Crystal record: RaPo3 (P4/mbm)

The starting structure is a guess, made by putting other elements into another crystal's structure, with its cell estimated from like compounds, by learned potentials and a fit to DFT's volumes.

How was it computed?
The DFT code relaxed the cell in HSE06, with the DFT code's soft PAW datasets, plane waves to 600 eV, Gaussian smearing of 0.02 eV. That geometry also served for r2SCAN+SOC. A copy was also relaxed with r2SCAN and the machine-learned potential PET-MAD-S 1.6.

Computing times, on virtual CPUs of a shared AMD EPYC server
Method | k-points | One run
HSE06 | 3×3×6 | 61 s on 8 CPUs
r2SCAN | 3×3×6 | 77 s on 1 CPU
r2SCAN+SOC | 3×3×6 | 66 s on 4 CPUs
PET-MAD-S 1.6 | n/a | under 1 s on 1 CPU
One run is the wall time to compute the 8-atom cell from scratch, at fixed geometry with those k-points, plus any analysis of its bands, orbitals and charges, which differs between methods.

Spin-orbit coupling splits the 6p bands of Po by 2 eV or more, so the gaps, masses and densities of states of a method without it are rough. A review of the runs doubts the band gap from HSE06, as the k-points may have missed a band edge, or a crossing of bands.

Where are the atoms?
The crystal is tetragonal (P4/mbm). Its primitive cell in POSCAR format:
RaPo3
1.0
8.4094 0 0
0 8.4094 0
0 0 4.4674
Po Ra
6 2
Direct
0 0.5 0
0.5 0 0
0.1915 0.6915 0.5
0.8085 0.3085 0.5
0.3085 0.1915 0.5
0.6915 0.8085 0.5
0 0 0
0.5 0.5 0

What does the calculation predict?
Band gap (eV): HSE06 gives 1.16, r2SCAN gives 0.93, r2SCAN+SOC gives 0.05
Formation energy (eV/atom): HSE06 gives −0.877, r2SCAN gives −0.904, PET-MAD-S 1.6 gives −0.869
Volume per atom (Å³): HSE06 gives 39.49, r2SCAN gives 40.29, PET-MAD-S 1.6 gives 41.22
Bulk modulus (GPa): PET-MAD-S 1.6 gives 29
Harmonic-mean electron mass (m_e): r2SCAN gives 0.199
Harmonic-mean hole mass (m_e): r2SCAN gives 0.39
Shear modulus (GPa): PET-MAD-S 1.6 gives 15

What is known of its stability?
At 0 K, PBEsol in a DFT program finds no imaginary vibration at the zone centre.